Relaxed structures: Pm-3m Pd3Sn(111) on P4/mbm KAlF4(102)

4 cells of Pd3Sn(111) on 2 of KAlF4(102), with [1-21] along [010]; the film is strained by +3.5% and +1.9% in the plane and −2.1% along its normal. The learned potential PET-MAD placed the film on the substrate, for up to three pairs of terminations. DFT then relaxed up to 6 Å on each side of the interface, with the rest of the substrate held and the rest of the film rigid, and the same atoms of each slab alone.

The interface (28 Al, 112 F, 28 K, 60 Pd and 20 Sn atoms), relaxed in r2SCAN+rVV10:
248
Lattice="9.9631 0 0 0 11.6948 0 0 0 44.8" pbc="T T F"
F 2.506 7.703 7.034
F 7.487 7.703 7.034
K 2.587 10.364 7.531
K 7.568 10.364 7.531
F 0.122 9.859 8.038
F 5.104 9.859 8.038
F 1.316 5.594 8.28
F 6.297 5.594 8.28
Al 2.333 6.966 8.537
Al 7.314 6.966 8.537
F 2.361 0.859 9.295
F 7.342 0.859 9.295
F 3.429 8.426 9.278
F 8.411 8.426 9.278
F 3.42 5.987 9.432
F 8.402 5.987 9.432
F 1.043 7.824 9.439
F 6.025 7.824 9.439
K 2.47 3.457 9.588
K 7.451 3.457 9.588
Al 4.943 9.347 9.702
Al 9.924 9.347 9.702
F 1.48 10.289 10.11
F 6.461 10.289 10.11
F 3.952 10.823 10.118
F 8.934 10.823 10.118
F 0.035 3.102 10.698
F 5.017 3.102 10.698
Al 2.482 11.667 10.806
Al 7.464 11.667 10.806
K 0.063 5.689 11.235
K 5.045 5.689 11.235
F 0.979 0.785 11.446
F 5.96 0.785 11.446
F 4.84 8.802 11.353
F 9.822 8.802 11.353
F 3.477 1.306 11.593
F 8.458 1.306 11.593
F 2.503 5.256 12.038
F 7.484 5.256 12.038
Al 0.008 2.124 12.179
Al 4.989 2.124 12.179
K 2.466 8.057 12.251
K 7.448 8.057 12.251
F 2.602 10.762 12.328
F 7.583 10.762 12.328
F 1.539 2.98 12.71
F 6.521 2.98 12.71
F 4.016 3.459 12.995
F 8.998 3.459 12.995
F 0 7.34 13.333
F 4.982 7.34 13.333
Al 2.491 4.292 13.536
Al 7.472 4.292 13.536
K 0 10.139 13.536
K 4.982 10.139 13.536
F 0 1.244 13.738
F 4.982 1.244 13.738
F 0.945 5.097 14.03
F 5.926 5.097 14.03
F 3.436 5.609 14.345
F 8.417 5.609 14.345
F 2.491 9.462 14.638
F 7.472 9.462 14.638
K 2.491 0.566 14.84
K 7.472 0.566 14.84
Al 0 6.414 14.84
Al 4.982 6.414 14.84
F 2.491 3.366 15.042
F 7.472 3.366 15.042
F 1.546 7.219 15.335
F 6.527 7.219 15.335
F 4.037 7.731 15.649
F 9.018 7.731 15.649
F 0 11.584 15.942
F 4.982 11.584 15.942
K 0 2.688 16.144
K 4.982 2.688 16.144
Al 2.491 8.536 16.144
Al 7.472 8.536 16.144
F 0 5.488 16.346
F 4.982 5.488 16.346
F 0.945 9.341 16.639
F 5.926 9.341 16.639
F 3.436 9.853 16.954
F 8.417 9.853 16.954
F 2.491 2.011 17.246
F 7.472 2.011 17.246
K 2.491 4.81 17.448
K 7.472 4.81 17.448
Al 0 10.658 17.448
Al 4.982 10.658 17.448
F 2.491 7.61 17.651
F 7.472 7.61 17.651
F 1.546 11.463 17.943
F 6.527 11.463 17.943
F 4.037 0.28 18.258
F 9.018 0.28 18.258
F 0 4.133 18.551
F 4.982 4.133 18.551
Al 2.491 1.085 18.753
Al 7.472 1.085 18.753
K 0 6.932 18.753
K 4.982 6.932 18.753
F 0 9.732 18.955
F 4.982 9.732 18.955
F 0.945 1.89 19.248
F 5.926 1.89 19.248
F 3.436 2.402 19.562
F 8.417 2.402 19.562
F 2.491 6.255 19.855
F 7.472 6.255 19.855
Al 0 3.207 20.057
Al 4.982 3.207 20.057
K 2.491 9.054 20.057
K 7.472 9.054 20.057
F 2.496 0.173 20.243
F 7.473 0.169 20.24
F 1.529 4.028 20.602
F 6.51 4.028 20.603
F 4.032 4.517 20.879
F 9.015 4.521 20.874
F 0.107 8.432 21.238
F 5.097 8.42 21.226
K 4.974 11.124 21.328
K 9.957 11.139 21.314
Al 2.503 5.367 21.41
Al 7.488 5.365 21.409
F 9.955 2.236 21.549
F 4.977 2.235 21.555
F 0.989 6.188 21.966
F 5.973 6.18 21.971
F 3.473 6.713 22.129
F 8.447 6.721 22.125
F 2.405 10.396 22.217
F 7.435 10.449 22.255
K 2.508 1.784 22.376
K 7.5 1.768 22.381
Al 4.988 7.518 22.744
Al 9.96 7.519 22.747
F 2.537 4.394 22.898
F 7.528 4.388 22.896
F 1.477 8.367 23.426
F 6.465 8.389 23.404
F 3.998 8.902 23.456
F 8.979 8.905 23.479
Al 2.475 9.831 23.866
Al 7.46 9.844 23.893
K 4.972 4.062 24.147
F 0.757 1.527 24.171
F 5.806 1.533 24.24
K 9.956 4.066 24.179
F 4.884 6.62 24.239
F 9.842 6.608 24.234
F 0.956 10.787 24.217
F 5.933 10.789 24.221
F 3.532 11.4 24.151
F 8.51 11.402 24.278
Al 4.854 0.398 25.122
Al 9.894 0.388 25.166
F 7.585 9.332 25.544
F 2.626 9.356 25.522
F 3.884 1.655 25.781
F 9.016 1.639 25.955
K 0.103 8.518 25.966
K 5.101 8.53 25.989
F 5.116 11.145 26.511
F 0.301 11.154 26.551
Pd 9.765 2.006 28.827
Sn 2.321 3.459 28.831
Pd 4.794 4.905 28.849
Pd 9.799 4.902 28.847
Pd 2.313 0.545 28.886
Sn 7.293 0.55 28.872
Pd 4.804 1.988 28.852
Pd 7.288 3.461 28.866
Sn 7.32 6.341 28.854
Pd 2.31 6.363 28.858
Pd 4.815 7.779 28.946
Pd 9.787 7.787 28.941
Sn 2.333 9.241 28.909
Pd 7.312 9.272 28.868
Pd 4.783 10.748 28.879
Pd 9.789 10.745 28.867
Sn 0.632 0.526 31.035
Sn 5.612 3.429 31.038
Pd 5.619 0.523 31.072
Pd 3.136 1.982 31.076
Pd 8.119 1.983 31.076
Pd 0.642 3.42 31.057
Pd 3.125 4.89 31.072
Pd 8.126 4.897 31.08
Sn 0.644 6.327 31.069
Pd 5.628 6.319 31.091
Pd 3.117 7.798 31.107
Pd 8.081 7.83 31.093
Pd 0.628 9.304 31.088
Sn 5.622 9.317 31.053
Pd 3.128 10.742 31.079
Pd 8.115 10.759 31.064
Sn 3.945 0.511 33.304
Pd 8.927 0.511 33.304
Pd 1.455 1.973 33.304
Pd 6.436 1.973 33.304
Pd 3.945 3.435 33.304
Sn 8.927 3.435 33.304
Pd 1.455 4.897 33.304
Pd 6.436 4.897 33.304
Sn 3.945 6.358 33.304
Pd 8.927 6.358 33.304
Pd 1.455 7.82 33.304
Pd 6.436 7.82 33.304
Pd 3.945 9.282 33.304
Sn 8.927 9.282 33.304
Pd 1.455 10.744 33.304
Pd 6.436 10.744 33.304
Pd 2.265 0.514 35.536
Pd 4.769 1.982 35.534
Pd 9.745 1.966 35.531
Pd 7.246 3.438 35.536
Pd 4.763 4.89 35.531
Pd 9.751 4.906 35.534
Pd 2.265 6.361 35.536
Pd 4.769 7.829 35.534
Pd 9.745 7.813 35.531
Pd 7.246 9.285 35.536
Pd 4.763 10.737 35.531
Pd 9.751 10.753 35.534
Sn 7.262 0.511 35.554
Sn 2.281 3.434 35.554
Sn 7.262 6.358 35.554
Sn 2.281 9.282 35.554
Pd 5.601 0.514 37.727
Pd 3.095 1.98 37.737
Pd 8.077 1.972 37.736
Pd 0.619 3.438 37.727
Pd 3.096 4.896 37.736
Pd 8.076 4.904 37.737
Pd 5.601 6.361 37.727
Pd 3.095 7.828 37.737
Pd 8.077 7.82 37.736
Pd 0.619 9.285 37.727
Pd 3.096 10.743 37.736
Pd 8.076 10.752 37.737
Sn 0.6 0.512 37.795
Sn 5.581 3.436 37.795
Sn 0.6 6.36 37.795
Sn 5.581 9.284 37.795

The strained slab of Pm-3m Pd3Sn(111) alone (60 Pd and 20 Sn atoms), relaxed in r2SCAN+rVV10:
80
Lattice="9.9631 0 0 0 11.6948 0 0 0 22.4" pbc="T T F"
Pd 2.287 0.442 6.772
Sn 7.265 0.442 6.756
Pd 4.774 1.901 6.77
Pd 9.755 1.904 6.77
Sn 2.284 3.365 6.756
Pd 7.268 3.365 6.772
Pd 4.774 4.828 6.77
Pd 9.756 4.825 6.77
Pd 2.287 6.289 6.772
Sn 7.265 6.289 6.756
Pd 4.774 7.749 6.77
Pd 9.755 7.751 6.77
Sn 2.284 9.213 6.756
Pd 7.268 9.213 6.772
Pd 4.774 10.675 6.77
Pd 9.756 10.673 6.77
Sn 0.604 0.441 8.945
Sn 5.586 3.364 8.945
Sn 0.604 6.288 8.945
Sn 5.586 9.212 8.945
Pd 5.588 0.441 8.972
Pd 3.097 1.905 8.975
Pd 8.078 1.902 8.975
Pd 0.607 3.365 8.972
Pd 3.097 4.826 8.975
Pd 8.078 4.828 8.975
Pd 5.588 6.289 8.972
Pd 8.078 7.75 8.975
Pd 3.097 7.752 8.975
Pd 0.607 9.212 8.972
Pd 3.097 10.673 8.975
Pd 8.078 10.676 8.975
Sn 3.915 0.441 11.198
Pd 8.897 0.441 11.198
Pd 1.425 1.903 11.198
Pd 6.406 1.903 11.198
Pd 3.915 3.365 11.198
Sn 8.897 3.365 11.198
Pd 1.425 4.827 11.198
Pd 6.406 4.827 11.198
Sn 3.915 6.288 11.198
Pd 8.897 6.288 11.198
Pd 1.425 7.75 11.198
Pd 6.406 7.75 11.198
Pd 3.915 9.212 11.198
Sn 8.897 9.212 11.198
Pd 1.425 10.674 11.198
Pd 6.406 10.674 11.198
Pd 2.235 0.444 13.431
Sn 7.232 0.441 13.448
Pd 4.739 1.912 13.428
Pd 9.715 1.896 13.426
Sn 2.251 3.364 13.448
Pd 7.216 3.368 13.431
Pd 4.733 4.82 13.426
Pd 9.72 4.836 13.428
Pd 2.235 6.291 13.431
Sn 7.232 6.288 13.448
Pd 9.715 7.743 13.426
Pd 4.739 7.759 13.428
Sn 2.251 9.212 13.448
Pd 7.216 9.215 13.431
Pd 4.733 10.667 13.426
Pd 9.72 10.683 13.428
Pd 5.571 0.444 15.621
Pd 3.064 1.91 15.631
Pd 8.047 1.902 15.63
Pd 0.589 3.368 15.621
Pd 3.066 4.826 15.63
Pd 8.046 4.834 15.631
Pd 5.571 6.291 15.621
Pd 8.047 7.75 15.63
Pd 3.064 7.758 15.631
Pd 0.589 9.215 15.621
Pd 3.066 10.673 15.63
Pd 8.046 10.682 15.631
Sn 0.57 0.442 15.69
Sn 5.551 3.366 15.69
Sn 0.57 6.29 15.69
Sn 5.551 9.214 15.69

The interface (28 Al, 112 F, 28 K, 60 Pd and 20 Sn atoms), relaxed in r2SCAN+rVV10:
248
Lattice="9.9631 0 0 0 11.6948 0 0 0 44.8" pbc="T T F"
F 2.584 7.633 7
F 7.566 7.633 7
K 2.305 10.296 7.504
K 7.287 10.296 7.504
F 4.749 10.098 8.175
F 9.731 10.098 8.175
F 3.921 5.923 8.603
F 8.903 5.923 8.603
Al 2.58 7.006 8.568
Al 7.561 7.006 8.568
F 1.109 8.141 8.968
F 6.09 8.141 8.968
F 1.634 5.787 9.329
F 6.616 5.787 9.329
F 2.591 0.802 9.36
F 7.572 0.802 9.36
F 3.484 8.248 9.543
F 8.466 8.248 9.543
K 2.535 3.392 9.732
K 7.517 3.392 9.732
Al 0.007 9.356 9.743
Al 4.988 9.356 9.743
F 1.479 10.382 10.076
F 6.46 10.382 10.076
F 3.963 10.647 10.521
F 8.944 10.647 10.521
F 0.001 3.138 10.765
F 4.982 3.138 10.765
Al 2.493 11.66 10.897
Al 7.474 11.66 10.897
K 4.926 5.773 11.139
K 9.907 5.773 11.139
F 0.202 8.6 11.307
F 5.184 8.6 11.307
F 0.989 0.874 11.394
F 5.971 0.874 11.394
F 3.482 1.282 11.71
F 8.464 1.282 11.71
F 2.484 5.254 12.079
F 7.466 5.254 12.079
Al 0.011 2.142 12.233
Al 4.993 2.142 12.233
K 2.527 8.019 12.403
K 7.508 8.019 12.403
F 2.405 10.798 12.45
F 7.387 10.798 12.45
F 1.547 2.976 12.758
F 6.529 2.976 12.758
F 4.019 3.463 13.056
F 9 3.463 13.056
F 0 7.34 13.377
F 4.982 7.34 13.377
Al 2.491 4.292 13.579
Al 7.472 4.292 13.579
K 0 10.139 13.579
K 4.982 10.139 13.579
F 0 1.244 13.781
F 4.982 1.244 13.781
F 0.945 5.097 14.073
F 5.926 5.097 14.073
F 3.436 5.609 14.388
F 8.417 5.609 14.388
F 2.491 9.462 14.681
F 7.472 9.462 14.681
K 2.491 0.566 14.883
K 7.472 0.566 14.883
Al 0 6.414 14.883
Al 4.982 6.414 14.883
F 2.491 3.366 15.085
F 7.472 3.366 15.085
F 1.546 7.219 15.378
F 6.527 7.219 15.378
F 4.037 7.731 15.693
F 9.018 7.731 15.693
F 0 11.584 15.985
F 4.982 11.584 15.985
K 0 2.688 16.187
K 4.982 2.688 16.187
Al 2.491 8.536 16.187
Al 7.472 8.536 16.187
F 0 5.488 16.389
F 4.982 5.488 16.389
F 0.945 9.341 16.682
F 5.926 9.341 16.682
F 3.436 9.853 16.997
F 8.417 9.853 16.997
F 2.491 2.011 17.29
F 7.472 2.011 17.29
K 2.491 4.81 17.492
K 7.472 4.81 17.492
Al 0 10.658 17.492
Al 4.982 10.658 17.492
F 2.491 7.61 17.694
F 7.472 7.61 17.694
F 1.546 11.463 17.986
F 6.527 11.463 17.986
F 4.037 0.28 18.301
F 9.018 0.28 18.301
F 0 4.133 18.594
F 4.982 4.133 18.594
Al 2.491 1.085 18.796
Al 7.472 1.085 18.796
K 0 6.932 18.796
K 4.982 6.932 18.796
F 0 9.732 18.998
F 4.982 9.732 18.998
F 0.945 1.89 19.291
F 5.926 1.89 19.291
F 3.436 2.402 19.605
F 8.417 2.402 19.605
F 2.491 6.255 19.898
F 7.472 6.255 19.898
Al 0 3.207 20.1
Al 4.982 3.207 20.1
K 2.491 9.054 20.1
K 7.472 9.054 20.1
F 2.496 0.173 20.286
F 7.473 0.17 20.284
F 1.529 4.028 20.646
F 6.51 4.027 20.646
F 4.032 4.517 20.922
F 9.016 4.521 20.918
F 0.107 8.431 21.28
F 5.096 8.421 21.27
K 4.974 11.125 21.37
K 9.957 11.138 21.357
Al 2.504 5.367 21.453
Al 7.488 5.365 21.452
F 4.976 2.235 21.598
F 9.955 2.237 21.594
F 0.988 6.186 22.01
F 5.973 6.181 22.014
F 3.472 6.714 22.172
F 8.447 6.72 22.168
F 2.407 10.398 22.262
F 7.434 10.445 22.294
K 2.509 1.783 22.419
K 7.497 1.769 22.426
Al 4.987 7.518 22.787
Al 9.96 7.518 22.789
F 2.538 4.393 22.941
F 7.527 4.389 22.94
F 6.465 8.387 23.448
F 1.476 8.367 23.466
F 3.998 8.902 23.501
F 8.979 8.905 23.52
Al 2.474 9.831 23.91
Al 7.459 9.844 23.934
F 0.764 1.527 24.224
K 4.972 4.063 24.195
K 9.961 4.066 24.213
F 3.529 11.4 24.202
F 5.795 1.532 24.278
F 4.883 6.619 24.281
F 9.843 6.608 24.276
F 0.955 10.786 24.26
F 5.933 10.791 24.26
F 8.511 11.402 24.313
Al 4.855 0.394 25.169
Al 9.892 0.387 25.209
F 7.585 9.335 25.585
F 2.623 9.352 25.566
F 3.894 1.648 25.845
F 9.007 1.635 25.993
K 0.099 8.517 26.007
K 5.102 8.525 26.032
F 5.12 11.134 26.552
F 0.295 11.152 26.594
Pd 2.29 0.503 28.924
Sn 7.271 0.509 28.911
Pd 4.78 1.948 28.888
Pd 9.743 1.967 28.865
Sn 2.298 3.419 28.87
Pd 7.265 3.419 28.904
Pd 4.771 4.865 28.887
Pd 9.775 4.863 28.885
Pd 2.287 6.322 28.896
Sn 7.297 6.301 28.891
Sn 2.312 9.2 28.948
Pd 7.289 9.232 28.907
Pd 4.76 10.707 28.918
Pd 9.765 10.707 28.906
Pd 4.792 7.738 28.982
Pd 9.765 7.747 28.977
Sn 0.61 0.487 31.074
Pd 5.596 0.483 31.11
Pd 3.113 1.942 31.113
Pd 8.097 1.942 31.114
Pd 0.619 3.38 31.095
Sn 5.588 3.388 31.076
Pd 3.103 4.85 31.11
Pd 8.102 4.856 31.118
Sn 0.62 6.287 31.107
Pd 5.605 6.279 31.129
Pd 3.095 7.757 31.145
Pd 8.059 7.788 31.131
Pd 0.605 9.263 31.125
Sn 5.599 9.275 31.091
Pd 3.105 10.702 31.117
Pd 8.092 10.718 31.103
Sn 3.923 0.471 33.342
Pd 8.904 0.471 33.342
Pd 1.432 1.933 33.342
Pd 6.413 1.933 33.342
Pd 3.923 3.394 33.342
Sn 8.904 3.394 33.342
Pd 1.432 4.856 33.342
Pd 6.413 4.856 33.342
Sn 3.923 6.318 33.342
Pd 8.904 6.318 33.342
Pd 1.432 7.78 33.342
Pd 6.413 7.78 33.342
Pd 3.923 9.242 33.342
Sn 8.904 9.242 33.342
Pd 1.432 10.704 33.342
Pd 6.413 10.704 33.342
Pd 2.242 0.474 35.574
Sn 7.24 0.47 35.592
Pd 4.746 1.942 35.572
Pd 9.722 1.925 35.569
Sn 2.258 3.394 35.592
Pd 7.224 3.397 35.574
Pd 4.74 4.849 35.569
Pd 9.728 4.865 35.572
Pd 2.242 6.321 35.574
Sn 7.24 6.318 35.592
Pd 4.746 7.789 35.572
Pd 9.722 7.773 35.569
Sn 2.258 9.241 35.592
Pd 7.224 9.245 35.574
Pd 4.74 10.697 35.569
Pd 9.728 10.713 35.572
Sn 0.577 0.472 37.833
Pd 5.578 0.474 37.765
Pd 3.072 1.94 37.775
Pd 8.054 1.932 37.774
Pd 0.596 3.397 37.765
Sn 5.558 3.396 37.833
Pd 3.073 4.856 37.774
Pd 8.053 4.864 37.775
Sn 0.577 6.319 37.833
Pd 5.578 6.321 37.765
Pd 3.072 7.787 37.775
Pd 8.054 7.779 37.774
Pd 0.596 9.245 37.765
Sn 5.558 9.243 37.833
Pd 3.073 10.703 37.774
Pd 8.053 10.711 37.775
